Relaxed structures from a DFT study of Al substituting for Ir at the asymmetric 52.2° grain boundary (3 -4 0)/(2 -11 10) (Σ75) in CsCl-type IrAl

They can include metastable forms and reference structures, such as a clean host or a free molecule. Learned potentials proposed many of the starting structures, and made any amorphous part.

A form of the boundary (Al179Ir147), relaxed in r2SCAN:
326
Lattice="8.9808 0 -0.0019 -2.9936 14.968 0.0053 3.3486 -8.9485 34.1934" pbc="T T T"
Ir 4.49 0 0
Ir 7.489 -0.002 0.006
Al -0.002 12.862 0.247
Al 3.001 12.862 0.274
Al 6.005 12.861 0.276
Ir -1.485 10.782 0.582
Ir 1.504 10.78 0.57
Ir 4.505 10.78 0.589
Al 0.01 8.686 0.906
Al 3.004 8.689 0.901
Al 5.994 8.686 0.904
Ir 1.499 6.578 1.184
Ir 4.497 6.574 1.194
Ir 7.479 6.568 1.183
Al -0.025 4.474 1.524
Al 2.993 4.473 1.523
Al 5.979 4.472 1.529
Ir 1.475 2.39 1.803
Ir 4.483 2.386 1.828
Ir 7.467 2.383 1.846
Al 2.982 0.297 2.073
Al 5.985 0.292 2.089
Al 8.963 0.299 2.103
Ir 1.468 13.153 2.328
Ir 4.51 13.147 2.382
Ir -1.475 13.153 2.363
Al 0.013 11.055 2.711
Al 3.016 11.056 2.705
Al 6.016 11.057 2.729
Ir -1.482 8.967 2.963
Ir 1.522 8.986 2.96
Ir 4.517 8.995 2.983
Al -0.01 6.869 3.253
Al 3.033 6.874 3.255
Al 6.012 6.865 3.283
Ir 1.475 4.754 3.579
Ir 4.49 4.755 3.621
Ir 7.454 4.75 3.635
Al -0.063 2.674 4.012
Al 2.942 2.692 3.956
Al 5.976 2.69 4.042
Ir 1.485 0.572 4.145
Ir 4.466 0.577 4.139
Ir 7.437 0.505 4.243
Al 2.882 13.406 4.313
Al 6.133 13.424 4.469
Al -0.042 13.418 4.636
Ir -1.455 11.336 4.819
Ir 1.536 11.304 4.786
Ir 4.534 11.431 4.877
Al 0.064 9.245 5.115
Al 3.068 9.262 5.15
Al 6.015 9.256 5.15
Ir 1.535 7.139 5.252
Ir 4.558 7.131 5.325
Ir 7.537 7.131 5.347
Al -0.02 5.026 5.682
Al 2.961 5.075 5.681
Al 2.926 0.813 6.146
Ir 4.337 3.02 6.115
Al 5.946 5.084 6.067
Al 8.995 0.852 6.201
Ir 1.421 2.979 6.158
Al 7.3 -1.265 6.323
Al 5.776 0.972 6.33
Ir 7.377 2.98 6.311
Ir 4.711 -1.354 6.493
Al 3.028 11.488 7.021
Al 0.166 11.554 7.045
Al 6.142 11.784 7.053
Al 3.044 7.342 7.224
Ir -1.386 9.496 7.21
Al 0.162 7.326 7.309
Ir 1.657 9.494 7.431
Ir 4.656 9.476 7.37
Al 6.154 7.333 7.548
Al 2.28 -1.23 8.135
Ir 8.762 -0.696 8.127
Al 2.685 3.768 8.22
Ir 3.949 0.707 8.326
Al 1.443 1.29 8.456
Al 7.713 1.736 8.507
Al 5.285 2.924 8.485
Al 0.055 4.178 8.524
Al 6.214 -0.727 8.658
Ir 6.576 5.064 8.758
Al 4.256 5.816 9.073
Ir 1.719 6.233 9.071
Al -0.057 9.186 9.323
Al 3.252 8.634 9.432
Al 6.311 9.93 9.368
Al -0.7 6.501 9.681
Al 1.957 11.078 9.653
Ir -0.451 11.792 9.817
Al 9.232 -2.197 10
Al 3.948 -0.981 10.182
Al 8.277 0.234 10.439
Ir 5.85 1.208 10.373
Al 3.198 1.805 10.465
Ir 0.628 2.511 10.493
Al 7.216 3.422 10.682
Ir 4.598 3.944 10.778
Al 2.046 4.61 10.912
Al 6.114 6.092 11.078
Ir 3.633 6.763 11.282
Al 1.162 7.407 11.326
Ir 7.647 8.19 11.379
Al 5.124 8.791 11.56
Ir 2.642 9.541 11.649
Al 0.146 10.234 11.765
Ir 6.547 10.91 11.77
Al 4.135 11.615 11.866
Ir 4.689 -2.669 11.974
Al 2.143 -1.943 12.054
Al 6.194 -0.602 12.179
Ir 8.65 -1.297 12.311
Ir 3.701 0.117 12.412
Al 1.216 0.775 12.38
Ir 7.686 1.537 12.605
Al 5.184 2.224 12.652
Ir 2.66 2.905 12.772
Al 0.143 3.684 12.794
Ir 6.641 4.327 13.01
Al 4.146 5.01 13.096
Al 8.163 6.375 13.143
Ir 1.652 5.706 13.245
Ir 5.655 7.109 13.434
Al 3.149 7.812 13.54
Ir 0.657 8.509 13.64
Al 7.142 9.215 13.69
Ir 4.654 9.911 13.845
Al 2.152 10.617 13.917
Ir 2.645 -3.659 14.017
Al 9.15 -2.988 14.112
Ir 6.638 -2.269 14.223
Al 4.169 -1.571 14.279
Ir 1.684 -0.874 14.424
Al 8.157 -0.15 14.503
Ir 5.676 0.531 14.598
Al 3.169 1.224 14.68
Ir 0.684 1.928 14.766
Al 7.163 2.624 14.872
Ir 4.647 3.31 15.009
Al 2.163 4.006 15.085
Ir 8.647 4.711 15.198
Al 6.16 5.403 15.297
Ir 3.671 6.104 15.431
Al 1.161 6.796 15.502
Ir 7.652 7.496 15.592
Al 5.165 8.199 15.704
Ir 2.664 8.903 15.818
Al 0.164 9.597 15.9
Ir 6.659 10.302 16.015
Al 7.152 -3.962 16.096
Ir 4.652 -3.269 16.204
Al 2.164 -2.554 16.307
Ir 8.653 -1.866 16.401
Al 6.158 -1.165 16.483
Ir 3.668 -0.469 16.592
Al 1.175 0.237 16.691
Ir 7.668 0.93 16.793
Al 5.166 1.623 16.882
Ir 2.666 2.319 16.996
Al 9.155 3.015 17.097
Ir 6.663 3.711 17.196
Al 4.163 4.407 17.31
Ir 1.66 5.1 17.398
Al 8.154 5.793 17.5
Ir 5.66 6.499 17.6
Al 3.171 7.195 17.709
Ir 0.675 7.897 17.79
Al 7.164 8.584 17.884
Ir 4.677 9.299 17.988
Al 2.177 9.992 18.096
Ir 2.669 -4.272 18.176
Al 9.164 -3.567 18.292
Ir 6.665 -2.873 18.374
Al 4.164 -2.169 18.488
Ir 1.676 -1.466 18.6
Al 8.167 -0.766 18.689
Ir 5.657 -0.074 18.76
Al 3.168 0.627 18.895
Ir 0.682 1.319 18.994
Al 7.166 2.024 19.106
Ir 4.682 2.72 19.183
Al 2.166 3.406 19.32
Ir 8.645 4.102 19.425
Al 6.16 4.806 19.511
Ir 3.652 5.499 19.593
Al 1.171 6.18 19.688
Ir 7.644 6.904 19.768
Al 5.16 7.601 19.913
Ir 2.691 8.299 19.969
Al 0.178 9.018 20.08
Ir 9.677 -5.279 20.169
Al 7.177 -4.587 20.274
Ir 4.675 -3.881 20.347
Al 2.187 -3.185 20.501
Ir 8.672 -2.478 20.551
Al 6.179 -1.782 20.652
Ir 3.674 -1.079 20.758
Ir 7.677 0.324 20.946
Al 1.166 -0.345 21.049
Al 5.182 1.02 21.096
Ir 2.688 1.703 21.182
Al 9.186 2.346 21.397
Ir 6.669 3.125 21.419
Al 4.145 3.806 21.54
Ir 1.643 4.493 21.586
Al 8.112 5.255 21.811
Ir 5.627 5.913 21.78
Ir 0.679 7.327 21.881
Al 3.135 6.632 22.013
Al 7.186 7.974 22.137
Ir 4.64 8.699 22.217
Al 5.194 -5.585 22.326
Ir 2.781 -4.88 22.422
Al 9.183 -4.204 22.427
Ir 6.687 -3.511 22.543
Al 4.204 -2.761 22.632
Ir 1.682 -2.16 22.813
Al 8.166 -1.377 22.866
Ir 5.696 -0.733 22.909
Al 3.215 -0.062 23.114
Al 7.283 1.42 23.28
Ir 4.731 2.086 23.414
Al 2.112 2.608 23.51
Ir 8.701 3.519 23.698
Al 6.131 4.225 23.727
Ir 3.478 4.822 23.819
Al 1.052 5.796 23.752
Al 5.381 7.011 24.009
Al 0.096 8.227 24.192
Ir 9.779 -5.762 24.374
Al 7.372 -5.048 24.538
Al 10.029 -0.471 24.51
Al 3.018 -3.9 24.824
Al 6.076 -2.604 24.76
Al 9.386 -3.156 24.869
Ir 7.61 -0.203 25.12
Al 5.073 0.214 25.118
Ir 2.753 0.966 25.434
Al 3.115 6.757 25.534
Al 9.273 1.852 25.667
Al 4.043 3.106 25.707
Al 1.615 4.294 25.684
Al 7.886 4.74 25.735
Ir 5.379 5.323 25.866
Al 6.644 2.262 25.972
Ir 0.566 6.726 26.065
Al 7.048 7.26 26.057
Al 3.175 -1.303 26.643
Ir 7.672 -3.464 26.761
Ir 4.672 -3.446 26.822
Al 9.167 -1.296 26.882
Ir 10.715 -3.466 26.981
Al 6.285 -1.312 26.968
Al 3.187 -5.754 27.138
Al 9.162 -5.524 27.146
Al 6.301 -5.458 27.171
Ir 4.618 7.384 27.699
Ir 1.951 3.05 27.881
Al 3.552 5.058 27.862
Al 2.029 7.295 27.869
Ir 7.908 3.051 28.034
Al 0.333 5.178 27.99
Al 6.403 5.217 28.045
Al 3.383 0.946 28.125
Ir 4.992 3.011 28.076
Al 6.368 0.955 28.51
Al 9.348 1.004 28.51
Ir 1.792 -1.101 28.845
Ir 4.77 -1.101 28.867
Ir 7.794 -1.109 28.94
Al 3.313 -3.226 29.042
Al 6.261 -3.232 29.042
Al 9.264 -3.215 29.076
Ir 4.794 -5.401 29.315
Ir 7.793 -5.274 29.406
Ir 10.784 -5.306 29.372
Al 9.37 -7.388 29.555
Al 3.195 -7.394 29.722
Al 6.447 -7.376 29.879
Ir 1.892 5.525 29.949
Ir 7.843 5.459 30.047
Al 3.352 3.34 30.149
Ir 4.862 5.453 30.052
Al 6.386 3.338 30.236
Al 9.391 3.357 30.18
Ir 1.875 1.28 30.557
Ir 4.839 1.275 30.571
Ir 7.854 1.276 30.613
Al 3.316 -0.835 30.908
Al 6.296 -0.844 30.936
Al 9.339 -0.839 30.938
Ir 4.812 -2.965 31.209
Ir 7.807 -2.956 31.231
Ir 10.81 -2.937 31.229
Al 3.313 -5.027 31.462
Al 6.312 -5.026 31.486
Al 9.315 -5.025 31.481
Ir 4.819 -7.117 31.81
Ir 10.804 -7.122 31.829
Ir 7.861 -7.123 31.864
Al 0.366 5.731 32.089
Al 3.344 5.738 32.103
Al 6.347 5.733 32.118
Ir 1.862 3.647 32.345
Ir 4.845 3.644 32.363
Ir 7.853 3.64 32.388
Al 3.349 1.558 32.662
Al 6.336 1.557 32.669
Al 9.353 1.556 32.668
Ir 1.849 -0.538 33.009
Ir 4.832 -0.544 32.998
Ir 7.83 -0.548 33.007
Al 3.335 -2.656 33.287
Al 6.325 -2.659 33.291
Al 9.319 -2.656 33.286
Ir 10.813 -4.752 33.61
Ir 4.823 -4.75 33.603
Ir 7.824 -4.75 33.621
Al 3.324 -6.831 33.916
Al 6.328 -6.832 33.917
Al 9.33 -6.832 33.945
Ir 4.833 -8.936 34.18

A form of the boundary (Al179Ir147), relaxed in r2SCAN:
326
Lattice="8.9808 0 -0.0012 -2.9936 14.968 0.0132 0.5933 -12.2808 34.2083" pbc="T T T"
Ir 4.49 0 0
Al 0 12.862 0.278
Al 2.993 12.865 0.285
Al 5.988 12.861 0.273
Ir -1.499 10.759 0.588
Ir 1.491 10.771 0.594
Ir 4.492 10.775 0.592
Al -0.008 8.677 0.912
Al 2.988 8.681 0.91
Al 5.984 8.681 0.911
Ir 1.486 6.575 1.19
Ir 4.489 6.584 1.184
Ir 7.48 6.581 1.202
Al 0.001 4.484 1.522
Al 2.992 4.483 1.491
Al 5.988 4.486 1.517
Ir 1.504 2.397 1.795
Ir 4.5 2.399 1.797
Ir 7.49 2.404 1.813
Al 0.012 0.298 2.097
Al 3.008 0.297 2.092
Al 6.002 0.3 2.099
Ir -1.493 13.144 2.356
Ir 1.505 13.159 2.363
Ir 4.509 13.154 2.373
Al -0.023 11.049 2.706
Al 5.994 11.049 2.708
Al 2.993 11.053 2.703
Ir -1.515 8.951 3.025
Ir 1.468 8.962 2.98
Ir 4.483 8.98 2.977
Al -0.033 6.872 3.32
Al 2.969 6.882 3.266
Al 5.978 6.878 3.298
Ir 1.507 4.771 3.583
Ir 4.469 4.78 3.569
Ir 7.481 4.771 3.624
Al 3.028 2.68 3.938
Al 0.028 2.681 3.957
Al 6.001 2.69 3.974
Ir 1.528 0.582 4.14
Ir 4.525 0.603 4.148
Ir 7.519 0.611 4.176
Al 2.987 -1.53 4.425
Al 6.04 -1.524 4.416
Al 9.042 -1.525 4.457
Ir 1.471 11.327 4.736
Ir -1.516 11.324 4.81
Ir 4.508 11.331 4.779
Al 2.938 9.277 5.111
Al -0.071 9.244 5.189
Al 5.963 9.258 5.208
Ir 4.436 7.176 5.314
Ir 1.464 7.135 5.353
Ir -1.587 7.059 5.494
Al 0.121 5.047 5.739
Al 5.819 5.062 5.675
Al 2.996 5.033 5.825
Ir 1.542 2.974 5.991
Ir 4.526 2.958 6.09
Ir 7.541 3.067 6.116
Al 6.046 0.828 6.315
Al 0.063 0.866 6.319
Al 3.054 0.866 6.278
Ir 4.545 -1.271 6.394
Ir 1.58 -1.282 6.519
Ir 7.596 -1.278 6.47
Al 2.979 11.656 6.785
Al -0.014 11.616 6.95
Al 5.981 11.652 7.227
Al 2.933 7.456 7.314
Ir 1.437 9.554 7.264
Ir 4.353 9.606 7.283
Al -0.043 7.43 7.439
Ir -1.618 9.534 7.385
Al 5.719 7.438 7.526
Al 7.272 5.067 7.801
Al 6.018 2.678 8.207
Al 6.063 -0.994 8.33
Al 0.378 3.362 8.27
Ir 1.571 1.07 8.36
Al 3.402 -0.678 8.463
Ir 7.657 0.976 8.518
Al 3.353 2.674 8.541
Al 0.224 -1.086 8.695
Ir 4.829 4.659 8.871
Al 2.441 5.371 9.238
Ir -0.008 5.868 9.349
Al 2.599 10.558 9.279
Ir 3.987 7.434 9.49
Al 1.491 8.057 9.539
Al -1.191 8.686 9.706
Al 5.254 9.654 9.673
Ir 0.709 -3.252 9.986
Al 6.479 6.157 9.953
Ir 4.822 -2.006 10.238
Al 0.141 11.114 10.179
Al 7.333 -2.519 10.285
Al 6.244 0.191 10.536
Ir 3.759 0.816 10.604
Al 7.725 2.401 10.582
Al 2.287 -1.418 10.701
Al 1.365 1.476 10.771
Al 4.93 3.067 10.868
Al 0.374 4.404 11.247
Al 4.274 5.653 11.338
Ir 1.888 6.454 11.507
Al -0.635 7 11.621
Ir 5.923 7.936 11.592
Al 3.326 8.612 11.655
Ir 0.737 9.197 11.697
Ir 7.741 -4.307 12.033
Al -1.672 10.118 11.97
Al 5.184 -3.638 12.107
Al 0.295 -2.182 12.282
Ir 6.759 -1.516 12.486
Al 4.244 -0.894 12.514
Ir 1.755 -0.115 12.704
Al -0.718 0.471 12.683
Ir 5.796 1.313 12.746
Al 3.239 2.006 12.828
Ir 0.661 2.627 12.927
Al 7.212 3.458 13.061
Ir 4.77 4.055 13.239
Al 2.316 4.678 13.242
Al 6.308 6.12 13.397
Ir -0.174 5.452 13.503
Ir 3.819 6.863 13.62
Al 1.315 7.571 13.722
Ir -1.188 8.256 13.833
Al 5.287 8.943 13.897
Al 3.26 -4.557 13.991
Ir 2.779 9.649 13.999
Ir 0.773 -3.929 14.241
Al 7.266 -3.227 14.322
Ir 4.771 -2.537 14.448
Al 2.309 -1.902 14.383
Ir -0.212 -1.14 14.645
Al 6.255 -0.418 14.704
Ir 3.786 0.28 14.819
Al 1.272 0.98 14.913
Ir 7.747 1.663 14.992
Al 5.269 2.361 15.102
Ir 2.77 3.048 15.215
Al 0.296 3.73 15.303
Ir 6.779 4.464 15.419
Al 4.289 5.159 15.51
Ir 1.816 5.842 15.622
Al -0.694 6.565 15.721
Ir 5.793 7.249 15.798
Al 3.291 7.937 15.906
Ir 0.804 8.664 15.994
Al 1.29 -5.618 16.1
Ir 7.753 -4.942 16.217
Al 5.273 -4.23 16.31
Ir 2.773 -3.532 16.4
Al 0.289 -2.839 16.513
Ir 6.784 -2.128 16.622
Al 4.276 -1.432 16.699
Ir 1.789 -0.744 16.793
Al -0.704 -0.038 16.904
Ir 5.792 0.667 17.003
Al 3.288 1.358 17.109
Ir 0.784 2.049 17.203
Al 7.28 2.754 17.301
Ir 4.786 3.46 17.412
Al 2.3 4.148 17.506
Ir -0.208 4.845 17.584
Al 6.287 5.555 17.692
Ir 3.803 6.248 17.806
Al 1.302 6.946 17.896
Ir -1.177 7.658 17.989
Al 5.286 8.335 18.106
Ir 5.772 -5.948 18.211
Al 3.284 -5.22 18.299
Ir 0.783 -4.533 18.408
Al 7.269 -3.849 18.485
Ir 4.759 -3.126 18.583
Al 2.287 -2.443 18.695
Ir -0.203 -1.747 18.787
Al 6.28 -1.014 18.902
Ir 3.805 -0.332 18.991
Al 1.306 0.355 19.103
Ir -1.171 1.053 19.213
Al 5.304 1.737 19.292
Ir 2.79 2.436 19.387
Al 0.321 3.134 19.501
Ir 6.788 3.856 19.56
Al 4.267 4.619 19.822
Ir 1.805 5.254 19.757
Al -0.69 5.943 19.883
Ir 5.803 6.645 19.965
Ir 3.797 -6.933 20.207
Al 3.315 7.273 20.215
Al 1.289 -6.227 20.308
Ir 7.764 -5.54 20.372
Al 5.261 -4.854 20.484
Ir 2.757 -4.147 20.585
Ir 6.75 -2.736 20.703
Al 0.268 -3.404 20.809
Al 4.26 -1.961 20.963
Ir 1.806 -1.338 20.967
Al -0.636 -0.742 21.144
Ir 5.915 0.09 21.279
Al 3.337 0.711 21.378
Ir 0.78 1.403 21.459
Al 7.294 2.245 21.523
Ir 4.821 2.831 21.502
Al 2.332 3.61 21.691
Ir -0.183 4.233 21.72
Al 6.281 4.899 21.923
Al 1.392 6.354 22.099
Ir 1.829 -7.944 22.159
Al 8.248 -7.402 22.235
Ir 5.839 -6.481 22.509
Al 3.25 -5.896 22.551
Ir 0.653 -5.22 22.614
Al 7.211 -4.283 22.584
Ir 4.688 -3.737 22.699
Al 2.302 -2.937 22.867
Al 6.202 -1.687 22.958
Al 1.646 -0.35 23.337
Al 5.211 1.24 23.434
Al 4.289 4.134 23.504
Al -1.15 0.316 23.624
Ir 2.816 1.9 23.602
Al 0.332 2.525 23.67
Al -0.758 5.236 23.921
Al 6.435 -8.398 24.027
Ir 1.754 4.722 23.968
Ir 5.867 5.969 24.22
Al 0.097 -3.44 24.252
Al 1.322 -6.938 24.533
Al 7.767 -5.969 24.499
Al 5.085 -5.341 24.667
Ir 2.589 -4.717 24.716
Al 3.977 -7.842 24.927
Ir 6.584 -3.151 24.856
Al 4.134 -2.655 24.968
Ir 1.746 -1.943 25.335
Al 6.352 3.803 25.511
Al 3.223 0.042 25.665
Ir -1.082 1.741 25.687
Al 3.174 3.394 25.743
Ir 5.005 1.646 25.846
Al 6.197 -0.646 25.936
Al 0.512 3.71 25.876
Al 0.558 0.039 25.999
Al -0.696 -2.351 26.404
Al 0.857 -4.722 26.68
Ir 8.194 -6.817 26.821
Al 6.619 -4.714 26.767
Ir 2.223 -6.89 26.922
Ir 5.139 -6.838 26.942
Al 3.643 -4.739 26.892
Al 0.595 -8.936 26.979
Al 6.59 -8.9 27.256
Al 3.596 -8.94 27.421
Ir -1.02 3.994 27.735
Ir 4.996 3.998 27.687
Ir 2.031 3.988 27.811
Al 0.529 1.888 27.891
Al 3.522 1.851 27.928
Al 6.513 1.85 27.886
Ir -0.965 -0.35 28.089
Ir 2.05 -0.242 28.116
Ir 5.034 -0.257 28.215
Al 3.58 -2.317 28.381
Al 0.757 -2.345 28.531
Al 6.455 -2.33 28.467
Ir 8.163 -4.343 28.711
Ir 2.14 -4.46 28.892
Ir 5.112 -4.418 28.853
Al 0.613 -6.542 28.998
Al 6.647 -6.527 29.016
Al 3.638 -6.56 29.094
Ir 2.068 -8.615 29.427
Ir 8.092 -8.607 29.395
Ir 5.105 -8.61 29.469
Al -2.466 4.241 29.749
Al 0.536 4.241 29.79
Al 3.589 4.247 29.781
Ir -0.943 2.105 30.029
Ir 2.051 2.113 30.057
Ir 5.048 2.135 30.066
Al 0.575 0.027 30.232
Al 6.548 0.035 30.249
Al 3.548 0.036 30.267
Ir -0.905 -2.055 30.581
Ir 2.106 -2.063 30.636
Ir 5.069 -2.054 30.622
Al 0.598 -4.162 30.908
Al 3.607 -4.166 30.94
Al 6.609 -4.155 30.886
Ir 2.093 -6.264 31.229
Ir 5.108 -6.246 31.226
Ir 8.091 -6.234 31.18
Al 0.582 -8.333 31.498
Al 3.583 -8.336 31.502
Al 6.599 -8.333 31.5
Ir 2.067 -10.438 31.833
Ir 5.071 -10.442 31.842
Ir 8.069 -10.428 31.85
Al 0.574 2.417 32.107
Al 3.568 2.42 32.114
Al 6.564 2.418 32.108
Ir -0.914 0.312 32.393
Ir 2.076 0.317 32.409
Ir 5.072 0.319 32.411
Al 0.587 -1.77 32.688
Al 3.584 -1.766 32.715
Al 6.575 -1.768 32.684
Ir -0.904 -3.865 33.004
Ir 2.086 -3.868 33.021
Ir 5.09 -3.859 33.015
Al 0.591 -5.964 33.295
Al 3.588 -5.965 33.296
Al 6.584 -5.96 33.294
Ir 2.083 -8.059 33.614
Ir 5.085 -8.055 33.612
Ir 8.075 -8.043 33.618
Al 0.587 -10.145 33.933
Al 3.583 -10.148 33.92
Al 6.575 -10.145 33.928
Ir 2.085 -12.254 34.199
Ir 8.078 -12.278 34.202
